Relaxed structures: R3m MoS2(0001) on R-3m CuAlO2(11-20)

6 cells of MoS2(0001) on 2 of CuAlO2(11-20), with [2-1-10] along [2-201]; the film is strained by +3.0% and +2.6% in the plane and −1.2% along its normal. The learned potential PET-MAD placed the film on the substrate, for up to three pairs of terminations. DFT then relaxed up to 6 Å on each side of the interface, with the rest of the substrate held and the rest of the film rigid, and the same atoms of each slab alone.

The interface (26 Al, 26 Cu, 24 Mo, 52 O and 48 S atoms), relaxed in r2SCAN+rVV10:
176
Lattice="-3.2728 5.6484 0 -6.5456 -5.6484 0 0 0 56" pbc="T T F"
O -6.728 -3.794 7.514
O -4.725 -1.868 7.51
O -5.091 1.855 7.514
O -3.089 3.781 7.51
Cu -4.908 -0.007 7.572
Cu -3.272 5.642 7.572
Al -6.545 2.819 7.761
Al -1.636 2.819 7.761
Al -5.729 -2.827 8.843
Al -4.092 2.822 8.843
O -7.311 -1.838 8.995
O -2.402 -1.838 8.995
Cu -7.366 -0.002 9.039
Cu -2.457 -0.002 9.039
O -7.417 1.834 8.997
O -2.507 1.834 8.997
O -6.56 -3.784 10.375
Al -3.274 -2.825 10.441
O -4.896 -1.866 10.374
Cu -9.817 -0.001 10.384
Cu -4.908 -0.001 10.384
O -4.924 1.864 10.375
Al -1.637 2.824 10.441
O -3.26 3.783 10.374
Al -5.729 -2.823 11.789
O -7.361 -1.857 11.822
O -2.452 -1.857 11.822
Cu -7.363 -0.001 11.822
Cu -2.454 0 11.822
O -7.367 1.856 11.823
O -2.458 1.856 11.823
Al -4.092 2.825 11.789
O -6.546 -3.786 13.232
Al -3.273 -2.824 13.232
O -4.909 -1.862 13.232
Cu -4.909 0 13.232
Cu 0 0 13.232
O -4.909 1.862 13.232
Al -1.636 2.824 13.232
O -3.273 3.786 13.232
Al -5.727 -2.824 14.649
O -7.364 -1.862 14.649
O -2.455 -1.862 14.649
Cu -7.364 0 14.649
Cu -2.455 0 14.649
O -7.364 1.862 14.649
O -2.455 1.862 14.649
Al -4.091 2.824 14.649
O -6.546 -3.786 16.066
Al -3.273 -2.824 16.066
O -4.909 -1.862 16.066
Cu -4.909 0 16.066
Cu 0 0 16.066
O -4.909 1.862 16.066
Al -1.636 2.824 16.066
O -3.273 3.786 16.066
Al -5.727 -2.824 17.483
O -7.364 -1.862 17.483
O -2.455 -1.862 17.483
Cu -7.364 0 17.483
Cu -2.455 0 17.483
O -7.364 1.862 17.483
O -2.455 1.862 17.483
Al -4.091 2.824 17.483
O -6.546 -3.786 18.9
Al -3.273 -2.824 18.9
O -4.909 -1.862 18.9
Cu -4.909 0 18.9
Cu 0 0 18.9
O -4.909 1.862 18.9
Al -1.636 2.824 18.9
O -3.273 3.786 18.9
Al -5.726 -2.825 20.343
O -7.359 -1.859 20.316
O -2.454 -1.857 20.311
Cu -7.362 -0.002 20.311
Cu -2.453 -0.001 20.306
O -7.366 1.856 20.313
O -2.45 1.855 20.312
Al -4.088 2.823 20.33
Al -8.174 -2.825 21.712
O -4.917 1.861 21.729
Al -6.547 2.822 21.705
O -3.257 3.783 21.732
O -6.55 -3.785 21.76
O -4.899 -1.867 21.758
Cu -9.813 0 21.756
Cu -4.907 -0.003 21.75
O -2.406 -1.843 23.13
Cu -7.36 -0.003 23.091
Cu -2.448 -0.002 23.087
O -7.4 1.83 23.145
O -2.488 1.839 23.139
O -7.321 -1.835 23.154
Al -4.084 2.821 23.229
Al -5.724 -2.826 23.288
Al -6.5 2.8 24.405
Al -1.669 2.843 24.428
O -5.031 1.81 24.506
O -3.145 3.828 24.51
O -6.728 -3.765 24.598
O -4.703 -1.882 24.582
Cu -4.846 -0.03 24.563
Cu -0.049 0.024 24.574
S -7.236 -0.007 27.125
S -3.971 -0.002 27.14
S -0.674 -0.009 27.131
S -2.279 2.788 27.133
S -5.661 2.862 27.139
S -5.587 -2.836 27.184
Mo -3.959 3.765 28.636
Mo -5.6 -4.718 28.682
Mo -7.217 -1.893 28.676
Mo -3.983 -1.869 28.699
Mo -5.604 0.947 28.651
Mo -2.315 0.917 28.673
S -5.604 -2.835 30.225
S -7.222 -0.001 30.191
S -3.972 0.022 30.203
S -0.687 -0.028 30.194
S -5.589 2.83 30.18
S -2.327 2.815 30.174
S -7.224 -3.769 33.232
S -8.86 -0.945 33.232
S -5.587 -0.945 33.232
S -2.314 -0.945 33.232
S -7.224 1.879 33.232
S -3.951 1.879 33.232
Mo -5.586 -2.828 34.763
Mo -7.223 -0.004 34.763
Mo -3.95 -0.004 34.763
Mo -0.677 -0.004 34.763
Mo -5.586 2.821 34.763
Mo -2.313 2.821 34.763
S -7.222 -3.769 36.293
S -8.859 -0.945 36.293
S -5.586 -0.945 36.293
S -2.313 -0.945 36.293
S -7.222 1.879 36.293
S -3.95 1.879 36.293
S -5.587 -4.711 39.36
S -7.224 -1.886 39.36
S -3.951 -1.886 39.36
S -5.587 0.938 39.36
S -2.314 0.938 39.36
S -3.951 3.762 39.36
Mo -7.223 -3.769 40.892
Mo -8.859 -0.945 40.892
Mo -5.586 -0.945 40.892
Mo -2.313 -0.945 40.892
Mo -7.223 1.879 40.892
Mo -3.95 1.879 40.892
S -5.586 -4.71 42.422
S -7.222 -1.886 42.422
S -3.95 -1.886 42.422
S -5.586 0.938 42.422
S -2.313 0.938 42.422
S -3.95 3.762 42.422
S -5.587 -2.823 45.444
S -7.223 0.001 45.444
S -3.95 0.001 45.444
S -0.678 0.001 45.444
S -5.587 2.825 45.444
S -2.314 2.825 45.444
Mo -5.587 -4.708 46.975
Mo -7.223 -1.883 46.975
Mo -3.95 -1.883 46.975
Mo -5.587 0.941 46.975
Mo -2.314 0.941 46.975
Mo -3.95 3.765 46.975
S -5.586 -2.823 48.505
S -7.223 0.001 48.505
S -3.95 0.001 48.505
S -0.677 0.001 48.505
S -5.586 2.825 48.505
S -2.313 2.825 48.505

The strained slab of R3m MoS2(0001) alone (24 Mo and 48 S atoms), relaxed in r2SCAN+rVV10:
72
Lattice="-3.2728 5.6484 0 -6.5456 -5.6484 0 0 0 34.56" pbc="T T F"
S -5.535 -2.851 6.597
S -7.171 -0.027 6.597
S -3.899 -0.027 6.597
S -0.626 -0.027 6.597
S -5.535 2.797 6.597
S -2.262 2.797 6.597
Mo -5.535 -4.734 8.123
Mo -7.172 -1.91 8.123
Mo -3.899 -1.91 8.123
Mo -5.535 0.914 8.123
Mo -2.263 0.914 8.123
Mo -3.899 3.738 8.123
S -5.535 -2.851 9.649
S -7.172 -0.027 9.649
S -3.899 -0.027 9.649
S -0.626 -0.027 9.649
S -5.535 2.797 9.649
S -2.262 2.797 9.649
S -7.173 -3.788 12.687
S -8.81 -0.964 12.687
S -5.537 -0.964 12.687
S -2.264 -0.964 12.687
S -7.173 1.86 12.687
S -3.901 1.86 12.687
Mo -5.536 -2.847 14.219
Mo -7.172 -0.023 14.219
Mo -3.899 -0.023 14.219
Mo -0.626 -0.023 14.219
Mo -5.536 2.801 14.219
Mo -2.263 2.801 14.219
S -7.172 -3.788 15.749
S -8.808 -0.964 15.749
S -5.536 -0.964 15.749
S -2.263 -0.964 15.749
S -7.172 1.86 15.749
S -3.899 1.86 15.749
S -5.537 -4.73 18.816
S -7.173 -1.906 18.816
S -3.9 -1.906 18.816
S -5.537 0.919 18.816
S -2.264 0.919 18.816
S -3.901 3.743 18.816
Mo -7.172 -3.788 20.347
Mo -8.809 -0.964 20.347
Mo -5.536 -0.964 20.347
Mo -2.263 -0.964 20.347
Mo -7.172 1.86 20.347
Mo -3.899 1.86 20.347
S -5.536 -4.73 21.878
S -7.172 -1.905 21.878
S -3.899 -1.905 21.878
S -5.536 0.919 21.878
S -2.263 0.919 21.878
S -3.899 3.743 21.878
S -5.536 -2.842 24.9
S -7.173 -0.018 24.9
S -3.9 -0.018 24.9
S -0.627 -0.018 24.9
S -5.536 2.806 24.9
S -2.264 2.806 24.9
Mo -5.536 -4.727 26.431
Mo -7.173 -1.903 26.431
Mo -3.9 -1.903 26.431
Mo -5.536 0.922 26.431
Mo -2.263 0.922 26.431
Mo -3.9 3.746 26.431
S -5.536 -2.843 27.961
S -7.172 -0.019 27.961
S -3.899 -0.019 27.961
S -0.627 -0.019 27.961
S -5.536 2.806 27.961
S -2.263 2.806 27.961
